Relaxed structures from a DFT study of interstitial Cl in Ta2O5 (C2/c)

They can include metastable forms and reference structures, such as a clean host or a free molecule. Learned potentials proposed many of the starting structures, and made any amorphous part.

A periodic cell (ClO50Ta20, charge -1), relaxed in r2SCAN:
71
Lattice="6.4114 -7.3006 0.0282 -7.7548 -2.4335 5.341 -5.068 -7.3006 -5.3974" pbc="T T T"
Ta -0.781 -13.43 -4.104
O -5.394 -6.774 -4.066
Ta -3.658 -10.952 -3.933
Ta -3.567 -6.159 -3.949
O -1.758 -14.957 -3.334
O -1.843 -10.062 -3.313
O -4.341 -9.451 -2.851
O 2.245 -11.979 -2.734
O -7.166 -10.008 -2.564
O -0.791 -7.567 -2.571
O -0.84 -12.544 -2.448
O -3.313 -11.798 -1.957
O 3.205 -9.447 -2.027
O -3.243 -6.979 -2.023
O -6.103 -12.705 -1.445
Ta -1.429 -10.975 -1.437
O 0.363 -10.269 -1.412
Ta -7.846 -8.504 -1.442
O -6.06 -7.798 -1.358
Ta -1.289 -6.023 -1.447
Ta -4.336 -13.356 -1.282
Ta -4.271 -8.464 -1.288
O 0.474 -5.392 -1.317
Ta 2.162 -10.937 -1.231
Ta 2.353 -6.042 -1.148
O -2.45 -14.255 -0.7
O -8.879 -11.834 -0.742
O -2.421 -9.381 -0.698
O -2.398 -4.549 -0.669
O 3.803 -7.437 -0.454
O -4.879 -9.988 -0.168
O -4.953 -5.102 -0.18
O -4.91 -14.897 -0.144
O 1.381 -7.538 -0.132
O 1.482 -2.738 -0.14
O -7.892 -9.477 0.108
O -1.383 -7.038 0.094
O -1.445 -11.859 0.186
O -1.266 -2.309 0.177
O -10.341 -10.118 0.648
O -3.958 -12.525 0.669
O -3.936 -7.622 0.653
O -3.886 -2.759 0.656
Cl -7.278 -13.61 0.876
O 2.394 -5.248 0.887
Ta -8.501 -11.01 1.23
Ta -2.042 -8.536 1.188
O -6.772 -6.841 1.212
Ta -8.539 -6.109 1.184
O -0.286 -9.256 1.33
Ta -2.088 -3.716 1.292
Ta -4.809 -10.873 1.441
Ta 1.477 -8.51 1.408
Ta -5.027 -6.122 1.369
O -0.33 -4.449 1.407
O -6.63 -11.27 1.47
O -2.996 -10.084 2.038
O -9.49 -7.677 1.957
O -3.148 -5.219 2.031
O -5.684 -4.526 2.436
O -5.372 -9.342 2.594
O 0.798 -7.059 2.568
O -2.066 -7.505 2.712
O -8.484 -5.229 2.807
O -4.793 -6.776 3.224
O -4.606 -2.102 3.357
Ta -2.862 -6.132 3.886
Ta -2.725 -11.063 3.999
Ta -5.626 -3.652 4.047
O -0.992 -10.238 4.078
O -3.494 -7.764 4.759

A periodic cell (ClO50Ta20, charge +1), relaxed in r2SCAN:
71
Lattice="6.4114 -7.3006 0.0282 -7.7548 -2.4335 5.341 -5.068 -7.3006 -5.3974" pbc="T T T"
Ta -0.753 -13.352 -4.178
O -5.421 -6.836 -4.099
Ta -3.678 -10.997 -4.003
Ta -3.665 -6.122 -3.994
O -1.739 -14.932 -3.377
O -1.807 -10.076 -3.415
O -4.343 -9.473 -2.902
O 2.132 -11.932 -2.84
O -0.782 -12.414 -2.598
O -7.179 -10 -2.586
O -0.78 -7.598 -2.539
O -3.278 -11.782 -2.038
O 3.12 -9.401 -2.005
O -3.297 -6.968 -2.033
Ta -1.441 -10.83 -1.6
O 0.37 -10.218 -1.568
Ta -7.834 -8.505 -1.451
O -6.073 -12.651 -1.396
O -6.084 -7.764 -1.37
Ta -1.458 -6.102 -1.417
O 0.307 -5.367 -1.354
Ta -4.287 -13.333 -1.279
Ta 2.117 -10.941 -1.285
Ta -4.32 -8.512 -1.341
Ta 2.092 -6.055 -1.289
O -2.511 -9.365 -0.774
O -2.462 -14.267 -0.696
O -8.858 -11.802 -0.722
O 3.94 -6.955 -0.684
O -2.472 -4.544 -0.708
O -4.962 -14.866 -0.179
O -4.977 -10 -0.185
O 1.445 -7.573 -0.166
O -5.002 -5.112 -0.153
O 1.44 -2.701 -0.148
O -1.434 -12.076 -0.027
O -7.839 -14.303 0.091
O -7.831 -9.431 0.145
O -1.442 -7.069 0.144
O -1.464 -2.177 0.115
O -10.363 -10.087 0.634
O -3.934 -12.509 0.665
O -3.955 -7.646 0.664
O 2.447 -5.216 0.672
O -3.979 -2.769 0.651
Cl -0.739 -10.686 0.884
Ta -8.502 -10.938 1.2
Ta -8.583 -6.229 1.243
Ta -2.133 -3.667 1.238
O -6.755 -11.691 1.258
Ta -2.203 -8.51 1.256
O -6.76 -6.806 1.335
O -0.37 -4.403 1.306
Ta -4.992 -10.963 1.385
Ta 1.595 -8.43 1.443
Ta -4.982 -6.106 1.406
O -0.27 -8.983 1.614
O -3.224 -10.042 2.019
O -9.551 -7.713 1.964
O -3.133 -5.215 1.976
O -5.699 -9.476 2.5
O 0.852 -6.939 2.532
O -5.585 -4.636 2.579
O -8.558 -5.131 2.727
O -2.172 -7.56 2.815
O -4.631 -6.961 3.346
O -4.594 -2.078 3.368
Ta -2.807 -10.939 3.92
Ta -2.783 -6.024 3.915
O -1.018 -10.254 3.99
Ta -5.636 -3.607 4.111

A periodic cell (ClO50Ta20, charge +3), relaxed in r2SCAN:
71
Lattice="6.4114 -7.3006 0.0282 -7.7548 -2.4335 5.341 -5.068 -7.3006 -5.3974" pbc="T T T"
Ta -0.699 -13.299 -4.132
O -5.397 -6.809 -4.052
Ta -3.632 -6.086 -3.974
Ta -3.704 -10.978 -3.933
O -1.794 -14.909 -3.47
O -1.807 -10.145 -3.331
O 2.112 -11.881 -2.856
O -4.324 -9.477 -2.843
O -7.214 -10.01 -2.575
O -0.846 -7.59 -2.575
O -0.779 -12.455 -2.499
O -3.302 -11.837 -2.007
O 3.141 -9.396 -1.976
O -3.309 -6.953 -2.01
Ta -7.915 -8.351 -1.772
Ta -4.32 -13.415 -1.358
O -6.078 -12.643 -1.39
Ta -1.455 -10.963 -1.371
O -6.129 -7.835 -1.388
Ta -1.46 -6.076 -1.422
O 0.344 -5.382 -1.39
Ta 2.1 -10.924 -1.279
O 0.313 -10.241 -1.346
Ta -4.307 -8.497 -1.278
Ta 2.128 -5.994 -1.122
O -2.484 -14.231 -0.752
O -8.835 -11.743 -0.732
O -2.493 -9.398 -0.693
O -2.467 -4.516 -0.698
O 3.99 -6.901 -0.627
O -4.974 -14.879 -0.188
O 1.415 -7.577 -0.154
O -4.971 -5.143 -0.185
O -4.961 -10.003 -0.119
O 1.48 -2.699 -0.107
O -1.477 -7.031 0.145
O -7.835 -14.23 0.166
O -1.425 -11.914 0.207
O -7.9 -9.215 0.161
O -1.429 -2.108 0.155
O -10.347 -10.084 0.625
O -4.025 -12.532 0.676
O -4.012 -7.643 0.685
O 2.456 -5.209 0.727
O -3.973 -2.788 0.653
Cl -6.881 -8.514 1.2
O -6.84 -6.858 1.173
Ta -8.756 -5.975 1.244
Ta -2.093 -3.58 1.187
O -6.807 -11.533 1.299
Ta -8.68 -11.095 1.266
O -0.41 -9.294 1.301
Ta -2.166 -8.526 1.257
O -0.369 -4.409 1.307
Ta 1.33 -8.593 1.362
Ta -4.808 -5.975 1.425
Ta -4.995 -10.967 1.45
O -3.118 -10.102 2
O -9.546 -7.638 1.954
O -3.136 -5.191 1.971
O 0.737 -7.067 2.483
O -5.733 -4.637 2.51
O -5.512 -9.499 2.667
O -2.143 -7.55 2.83
O -8.545 -5.142 2.839
O -4.63 -2.09 3.318
O -4.638 -6.917 3.373
Ta -2.79 -10.857 3.939
Ta -2.763 -6.039 3.94
O -1.004 -10.209 4.033
Ta -5.66 -3.64 4.084

A periodic cell (ClO50Ta20, charge +5), relaxed in r2SCAN:
71
Lattice="6.4114 -7.3006 0.0282 -7.7548 -2.4335 5.341 -5.068 -7.3006 -5.3974" pbc="T T T"
Ta -0.827 -13.547 -4.043
Ta -3.516 -10.862 -4.039
O -5.392 -6.854 -4.043
Ta -3.547 -6.521 -3.765
O -1.722 -10.082 -3.387
O -1.802 -14.987 -3.34
O 1.827 -11.842 -3.14
O -4.213 -9.356 -2.946
O -7.157 -10.012 -2.58
O -0.854 -7.512 -2.584
O -0.789 -12.467 -2.544
O -3.259 -11.752 -2.081
O 3.144 -9.395 -2.008
O -3.353 -6.93 -1.941
Ta -4.161 -13.218 -1.368
O -6.067 -12.744 -1.353
Ta -1.372 -10.926 -1.421
Ta -7.85 -8.549 -1.445
O -6.087 -7.828 -1.358
Ta -1.362 -6.005 -1.426
O 0.396 -10.226 -1.334
O 0.387 -5.316 -1.326
Ta -4.348 -8.63 -1.235
Ta 2.175 -6.015 -1.221
Ta 2.179 -10.785 -1.012
O -8.812 -11.85 -0.751
O -2.606 -14.31 -0.711
O -2.452 -9.395 -0.706
O 4.051 -6.873 -0.664
O -2.432 -4.462 -0.718
O -4.949 -5.179 -0.304
O 1.478 -2.737 -0.265
O -4.999 -10.107 -0.222
O 1.519 -7.515 -0.109
O -5.228 -14.825 0.014
O -1.523 -11.941 0.111
O -7.854 -9.479 0.133
O -1.431 -6.98 0.142
O -1.402 -2.08 0.134
O -7.566 -14.18 0.338
O -10.354 -10.167 0.55
O -3.974 -7.685 0.642
O -4.03 -12.534 0.656
O 2.64 -5.141 0.663
O -3.961 -2.752 0.66
Cl -6.145 -13.787 0.775
Ta -8.448 -10.981 1.226
Ta -2.1 -8.48 1.197
O -6.838 -6.851 1.224
Ta -8.62 -6.106 1.229
Ta -1.918 -3.577 1.196
O -0.352 -9.264 1.277
Ta -5.095 -6.168 1.257
O -0.22 -4.348 1.36
O -6.701 -11.633 1.458
Ta -4.907 -10.851 1.491
Ta 1.345 -8.474 1.47
O -3.043 -5.175 1.876
O -3.109 -10.073 1.986
O -9.72 -7.658 1.971
O -5.585 -4.624 2.366
O -5.621 -9.382 2.512
O 0.723 -7.009 2.547
O -2.104 -7.6 2.836
O -8.534 -5.139 2.785
O -4.577 -6.906 3.288
O -4.62 -2.103 3.302
Ta -2.808 -5.927 3.57
Ta -2.689 -10.863 3.892
O -0.927 -10.221 3.976
Ta -5.584 -3.7 3.952

A periodic cell (ClO50Ta20, atomic moments summing to 0.9 μB), relaxed in r2SCAN:
71
Lattice="6.4114 -7.3006 0.0282 -7.7548 -2.4335 5.341 -5.068 -7.3006 -5.3974" pbc="T T T"
Ta -0.786 -13.496 -4.087
O -5.387 -6.821 -3.975
Ta -3.596 -6.15 -3.953
Ta -3.635 -10.962 -3.949
O -1.764 -15.007 -3.392
O -1.872 -10.06 -3.308
O -4.349 -9.473 -2.865
O 2.225 -11.985 -2.72
O -7.169 -10.028 -2.557
O -0.81 -7.58 -2.561
O -0.844 -12.536 -2.5
O -3.295 -11.836 -2.004
O 3.16 -9.423 -1.995
O -3.255 -6.985 -2.009
O -6.051 -12.667 -1.487
Ta -1.408 -6.057 -1.452
Ta -1.449 -10.975 -1.429
O 0.348 -10.292 -1.407
Ta -7.856 -8.53 -1.441
O 0.366 -5.364 -1.354
Ta -4.298 -13.382 -1.277
Ta -4.302 -8.496 -1.297
O -6.081 -7.811 -1.348
Ta 2.145 -10.943 -1.21
Ta 2.145 -6.067 -1.224
O -8.889 -11.835 -0.751
O -2.449 -14.268 -0.697
O -2.437 -9.404 -0.71
O -2.427 -4.544 -0.659
O 3.835 -7.179 -0.616
O -4.892 -10.018 -0.194
O -4.963 -14.89 -0.144
O 1.384 -7.561 -0.123
O -4.953 -5.14 -0.131
O 1.45 -2.725 -0.134
O -7.904 -9.478 0.111
O -1.386 -7.053 0.092
O -1.448 -11.897 0.169
O -1.375 -2.222 0.18
O -10.353 -10.118 0.649
O -3.961 -12.53 0.666
O -3.936 -7.655 0.651
O 2.546 -5.186 0.71
O -3.922 -2.79 0.673
Cl -7.25 -13.378 0.938
Ta -8.535 -11.005 1.234
Ta -2.065 -8.534 1.19
Ta -8.516 -6.125 1.214
O -0.313 -9.298 1.322
O -6.748 -6.839 1.298
Ta -2.081 -3.705 1.28
Ta -4.807 -10.884 1.428
Ta 1.434 -8.559 1.422
Ta -4.977 -6.144 1.413
O -0.318 -4.432 1.352
O -6.644 -11.242 1.483
O -9.516 -7.676 1.947
O -3.047 -10.072 2.031
O -3.137 -5.225 2.024
O -5.489 -9.341 2.519
O -5.668 -4.618 2.509
O 0.81 -7.073 2.561
O -2.047 -7.482 2.673
O -8.522 -5.181 2.8
O -4.622 -2.111 3.348
O -4.623 -6.925 3.351
Ta -2.774 -6.077 3.894
Ta -2.759 -11.001 3.978
O -1.007 -10.234 4.063
Ta -5.641 -3.653 4.067
O -2.767 -7.681 4.99

A periodic cell (ClO50Ta20, charge +2, atomic moments summing to 0.9 μB), relaxed in r2SCAN:
71
Lattice="6.4114 -7.3006 0.0282 -7.7548 -2.4335 5.341 -5.068 -7.3006 -5.3974" pbc="T T T"
Ta -0.734 -13.316 -4.14
O -5.417 -6.814 -4.073
Ta -3.692 -10.986 -3.96
Ta -3.649 -6.095 -3.959
O -1.803 -14.928 -3.449
O -1.818 -10.15 -3.348
O 2.078 -11.891 -2.841
O -4.313 -9.49 -2.845
O -7.19 -10.004 -2.607
O -0.829 -7.575 -2.59
O -0.79 -12.463 -2.511
O -3.3 -11.842 -2.008
O 3.111 -9.369 -1.975
O -3.309 -6.961 -2.014
Ta -7.89 -8.386 -1.734
O -6.099 -7.803 -1.476
O -6.068 -12.645 -1.372
Ta -1.47 -10.966 -1.387
Ta -1.476 -6.076 -1.426
O 0.317 -5.378 -1.374
Ta -4.315 -13.395 -1.307
Ta 2.084 -10.912 -1.28
O 0.3 -10.233 -1.345
Ta -4.302 -8.513 -1.285
Ta 2.107 -6.005 -1.186
O -2.442 -14.272 -0.692
O -8.862 -11.795 -0.714
O -2.488 -9.395 -0.696
O -2.479 -4.515 -0.706
O 3.952 -6.903 -0.649
O -4.966 -14.882 -0.171
O -4.972 -5.132 -0.187
O -4.985 -9.992 -0.13
O 1.415 -7.559 -0.148
O 1.451 -2.692 -0.119
O -7.804 -9.583 -0.014
O -1.48 -7.033 0.143
O -1.443 -2.115 0.149
O -7.833 -14.257 0.156
O -1.469 -11.894 0.191
O -10.336 -10.07 0.647
O -3.978 -12.523 0.681
O -3.999 -7.632 0.673
O 2.447 -5.208 0.71
O -3.978 -2.776 0.654
Cl -7.064 -8.429 0.978
Ta -2.106 -3.617 1.189
O -6.779 -11.637 1.339
Ta -8.626 -11.113 1.269
O -0.396 -9.273 1.311
Ta -2.158 -8.529 1.257
Ta -8.646 -6.027 1.278
O -0.368 -4.41 1.299
Ta -4.986 -10.987 1.431
Ta 1.353 -8.568 1.38
Ta -4.842 -5.988 1.419
O -6.73 -6.576 1.522
O -3.149 -10.076 2.003
O -9.599 -7.614 1.989
O -3.107 -5.19 2.001
O 0.757 -7.056 2.528
O -5.612 -4.529 2.521
O -5.599 -9.479 2.593
O -2.126 -7.559 2.831
O -8.587 -5.109 2.842
O -4.626 -2.066 3.333
O -4.615 -6.924 3.383
Ta -2.767 -6.046 3.935
Ta -2.796 -10.859 3.951
O -1.013 -10.197 4.033
Ta -5.652 -3.604 4.108

A periodic cell (ClO50Ta20, charge +4, atomic moments summing to 0.9 μB), relaxed in r2SCAN:
71
Lattice="6.4114 -7.3006 0.0282 -7.7548 -2.4335 5.341 -5.068 -7.3006 -5.3974" pbc="T T T"
Ta -0.747 -13.376 -4.065
O -5.394 -6.773 -3.916
Ta -3.592 -6.026 -3.844
Ta -3.562 -11.272 -3.659
O -1.755 -14.928 -3.352
O -1.84 -10.123 -3.341
O 2.119 -11.822 -2.801
O -4.232 -9.547 -2.722
O -7.16 -9.973 -2.59
O -0.797 -12.393 -2.508
O -0.786 -7.563 -2.529
O 3.177 -9.342 -2.002
O -3.265 -6.923 -1.977
O -3.291 -11.863 -1.888
Ta -1.37 -5.996 -1.456
Ta -1.334 -10.866 -1.363
Ta -7.792 -8.471 -1.43
O 0.389 -5.325 -1.369
O -6.086 -12.675 -1.326
O 0.405 -10.16 -1.269
O -6.026 -7.771 -1.332
Ta 2.143 -6.088 -1.311
Ta -4.354 -13.494 -1.188
Ta 2.173 -10.904 -1.194
Ta -4.255 -8.445 -1.146
O -2.459 -14.267 -0.667
O -9.022 -11.88 -0.697
O -2.403 -9.337 -0.67
O 4.004 -6.955 -0.664
O -2.373 -4.433 -0.665
O -5.004 -14.97 -0.168
O -4.984 -10.008 -0.176
O 1.468 -7.563 -0.193
O -4.897 -5.093 -0.114
O 1.165 -2.647 0.033
O -7.94 -9.512 0.087
O -7.847 -14.33 0.174
O -1.412 -11.86 0.187
O -1.383 -6.914 0.177
O -1.274 -2.034 0.187
O -3.976 -12.541 0.685
O -10.475 -10.117 0.672
O -3.923 -7.626 0.691
O 2.459 -5.231 0.674
O -3.811 -2.711 0.674
Cl 0.129 -1.615 0.698
Ta -1.988 -8.404 1.208
Ta -8.515 -6.053 1.214
O -6.843 -11.716 1.272
Ta -8.616 -10.97 1.254
Ta -5.098 -11.031 1.338
O -6.76 -6.839 1.285
Ta -2.19 -3.791 1.343
O -0.271 -9.209 1.363
Ta 1.494 -8.448 1.404
Ta -5.024 -6.126 1.425
O -0.324 -4.334 1.397
O -3.089 -10.026 1.869
O -9.536 -7.633 1.983
O -3.133 -5.238 2.062
O -5.609 -9.496 2.474
O 0.809 -6.968 2.521
O -5.65 -4.611 2.537
O -8.524 -5.139 2.823
O -2.103 -7.581 2.867
O -4.617 -6.957 3.343
O -4.6 -2.048 3.311
Ta -2.842 -10.748 3.571
O -1.005 -10.271 3.968
Ta -2.781 -6.113 3.988
Ta -5.52 -3.524 3.999

A periodic cell (ClO50Ta20, charge +2, atomic moments summing to 0.9 μB), relaxed in r2SCAN:
71
Lattice="6.4114 -7.3006 0.0282 -7.7548 -2.4335 5.341 -5.068 -7.3006 -5.3974" pbc="T T T"
Ta -0.786 -13.364 -4.135
O -5.46 -6.861 -4.066
Ta -3.722 -11.008 -3.98
Ta -3.714 -6.136 -3.955
O -1.824 -10.075 -3.396
O -1.789 -14.937 -3.348
O -4.357 -9.487 -2.87
O 2.094 -11.939 -2.805
O -0.8 -12.428 -2.548
O -7.209 -10.012 -2.549
O -0.8 -7.611 -2.492
O -3.303 -11.801 -2.02
O 3.102 -9.402 -1.986
O -3.319 -6.978 -1.993
Ta -1.475 -10.809 -1.627
O 0.337 -10.222 -1.508
O -6.098 -12.655 -1.351
Ta -7.861 -8.507 -1.437
Ta -1.483 -6.102 -1.387
O 0.293 -5.382 -1.357
Ta -4.316 -13.352 -1.26
Ta 2.097 -10.944 -1.257
Ta -4.348 -8.524 -1.309
O -6.108 -7.774 -1.349
Ta 2.078 -6.059 -1.245
O -2.495 -14.274 -0.664
O -8.885 -11.795 -0.686
O -2.509 -9.369 -0.727
O 3.925 -6.974 -0.658
O -2.5 -4.547 -0.681
O -4.988 -10.015 -0.16
O -4.99 -14.864 -0.132
O 1.42 -7.579 -0.139
O -5.029 -5.103 -0.111
O 1.412 -2.707 -0.122
O -1.506 -12.094 0.019
O -7.873 -14.311 0.138
O -7.853 -9.415 0.18
O -1.448 -7.025 0.202
O -1.48 -2.191 0.164
O -3.942 -12.519 0.697
O -10.392 -10.09 0.667
O -3.986 -7.646 0.693
O 2.42 -5.226 0.696
O -4.005 -2.776 0.683
Cl -0.808 -10.804 0.903
Ta -8.528 -10.907 1.224
O -6.784 -11.691 1.291
Ta -2.23 -8.433 1.286
Ta -8.626 -6.283 1.297
O -0.403 -4.42 1.329
Ta -2.169 -3.684 1.279
Ta -5.025 -10.99 1.402
O -6.788 -6.801 1.353
Ta -5.008 -6.103 1.448
Ta 1.539 -8.451 1.469
O -0.327 -9.055 1.573
O -3.177 -10.068 2.001
O -9.593 -7.748 2.006
O -3.159 -5.227 2.017
O -5.635 -9.477 2.52
O 0.783 -6.972 2.557
O -5.617 -4.63 2.604
O -8.595 -5.161 2.764
O -2.193 -7.565 2.874
O -4.651 -6.959 3.382
O -4.631 -2.08 3.393
Ta -2.828 -10.968 3.977
O -1.046 -10.261 4.012
Ta -2.813 -6.013 3.974
Ta -5.669 -3.604 4.15

A periodic cell (ClO120Ta48, charge -1), relaxed in r2SCAN:
169
Lattice="-12.8228 0 -0.0563 -3.7247 7.3006 -10.7666 -3.7247 -7.3006 -10.7666" pbc="T T T"
O -17.792 -0.359 -20.878
O -7.784 0.533 -20.21
O -10.562 -0.345 -19.496
O -13.065 0.258 -18.982
O -15.933 -0.273 -18.736
O -12.047 -2.088 -18.159
O -18.439 0.333 -18.212
Ta -10.222 -1.185 -17.586
Ta -16.618 1.224 -17.624
O -8.444 -0.469 -17.517
O -14.853 1.942 -17.521
Ta -6.675 -1.19 -17.428
Ta -13.076 1.236 -17.427
O -17.644 -2.076 -16.875
O -17.623 2.774 -16.871
O -11.242 0.355 -16.833
O -7.344 -2.68 -16.37
O -13.755 -0.263 -16.307
O -7.334 2.188 -16.27
O -10.226 -2.139 -16.007
O -16.63 0.271 -16.046
O -10.231 2.731 -15.98
O -12.737 -2.768 -15.478
O -6.32 -0.343 -15.473
O -12.732 2.088 -15.469
Ta -17.276 3.593 -14.953
O -9.154 -4.373 -14.899
Ta -10.919 -3.639 -14.906
Ta -17.311 -1.234 -14.936
Ta -10.896 1.208 -14.895
Ta -7.404 -3.655 -14.782
O -15.532 -1.934 -14.844
O -9.124 0.492 -14.83
O -15.5 2.903 -14.841
Ta -13.759 -1.223 -14.738
Ta -7.347 1.19 -14.724
Ta -13.735 3.643 -14.74
O -11.913 -0.343 -14.16
O -11.884 4.528 -14.164
O -5.525 -2.765 -14.118
O -5.499 2.076 -14.148
O -8.056 -2.076 -13.705
O -14.395 -4.592 -13.633
O -14.415 0.295 -13.639
O -8.022 2.673 -13.595
O -14.408 5.145 -13.635
O -17.277 -5.077 -13.465
O -17.303 -0.267 -13.368
O -17.268 4.527 -13.367
O -10.895 -2.698 -13.322
O -10.889 2.163 -13.316
O -7.185 -4.368 -12.952
O -13.418 -2.071 -12.794
O -6.997 0.341 -12.783
O -13.386 2.805 -12.795
O -6.951 5.132 -12.834
Ta -5.251 -3.692 -12.257
O -16.233 -2.976 -12.251
Ta -11.45 -6.02 -12.207
Ta -11.571 -1.183 -12.214
Ta -5.156 1.236 -12.201
Ta -11.54 3.693 -12.227
Ta -5.12 5.987 -12.168
O -9.676 -5.389 -12.101
Ta -14.462 -3.613 -12.07
Ta -8.022 -1.215 -12.082
O -9.795 -0.485 -12.122
Ta -14.415 1.266 -12.071
O -16.198 1.948 -12.148
O -9.764 4.392 -12.135
Ta -14.406 6.132 -12.076
Ta -7.811 -6.06 -11.969
Ta -7.995 3.658 -12.037
O -12.538 -4.505 -11.493
O -6.214 -2.105 -11.481
O -12.56 0.379 -11.489
O -12.559 5.229 -11.489
O -5.914 -5.328 -11.396
O -6.171 2.766 -11.447
O -15.026 -5.16 -10.955
O -15.041 -0.251 -10.977
O -15.055 4.597 -10.959
O -8.69 -2.706 -10.933
O -8.681 2.173 -10.911
O -8.774 7.073 -10.907
O -11.553 -7.023 -10.652
O -11.586 -2.138 -10.64
O -5.209 0.275 -10.643
O -11.535 2.736 -10.646
O -5.002 4.999 -10.619
O -14.109 -2.776 -10.124
O -7.674 -0.343 -10.096
O -14.054 2.103 -10.121
O -7.619 4.547 -10.107
O -7.771 -5.239 -9.93
Cl -4.591 -3.927 -9.9
Ta -12.261 -3.669 -9.558
Ta -5.862 -6.115 -9.521
Ta -5.86 -1.23 -9.51
Ta -12.206 1.24 -9.546
Ta -5.794 3.613 -9.486
Ta -12.201 6.072 -9.549
Ta -15.067 -6.127 -9.38
O -10.493 -4.361 -9.438
Ta -15.003 -1.145 -9.364
O -10.448 0.498 -9.443
O -4.02 2.89 -9.368
Ta -15.081 3.645 -9.384
O -10.439 5.345 -9.439
Ta -8.672 6.084 -9.383
Ta -8.725 -3.639 -9.336
O -3.998 -1.581 -9.308
Ta -8.673 1.197 -9.349
O -13.227 -5.232 -8.809
O -13.192 -0.323 -8.788
O -6.844 2.086 -8.764
O -13.234 4.535 -8.805
O -6.91 -2.747 -8.724
O -15.638 0.389 -8.266
O -9.401 -2.138 -8.223
O -9.352 2.711 -8.24
O -2.931 5.171 -8.249
O -2.824 -4.654 -8.116
O -12.256 -2.701 -7.972
O -12.219 2.191 -7.973
O -5.933 -5.226 -7.865
O -5.888 -0.254 -7.947
O -5.815 4.602 -7.932
O -8.386 -4.485 -7.36
O -14.74 -2.06 -7.425
O -8.349 0.365 -7.391
O -14.73 2.833 -7.421
Ta -12.896 3.696 -6.857
Ta -6.514 -3.671 -6.826
O -4.722 -2.964 -6.79
Ta -12.878 -1.21 -6.838
Ta -6.498 1.25 -6.815
O -11.117 4.398 -6.757
O -11.118 -0.482 -6.725
O -4.718 1.945 -6.741
Ta -9.349 3.678 -6.676
Ta -2.927 -3.604 -6.611
Ta -9.336 -1.188 -6.645
Ta -2.927 1.285 -6.623
O -7.505 -2.079 -6.072
O -13.899 0.35 -6.111
O -7.515 2.793 -6.086
O -10.017 -2.696 -5.54
O -3.576 -0.251 -5.523
O -9.996 2.176 -5.532
O -12.882 -2.175 -5.27
O -6.478 0.277 -5.252
O -12.88 2.694 -5.314
O -2.568 -2.769 -4.701
O -8.984 -0.339 -4.707
O -2.589 2.125 -4.713
Ta -13.537 1.175 -4.207
Ta -7.136 -1.228 -4.137
O -11.771 0.49 -4.061
O -5.347 -1.906 -4.039
Ta -9.991 1.208 -3.958
Ta -3.564 -1.207 -3.941
O -8.155 2.092 -3.383
O -1.717 -0.353 -3.344
O -4.167 0.287 -2.785
O -7.147 -0.251 -2.575
O -9.656 0.35 -2.028
O -12.475 -0.498 -1.378
O -2.633 -0.14 -0.508
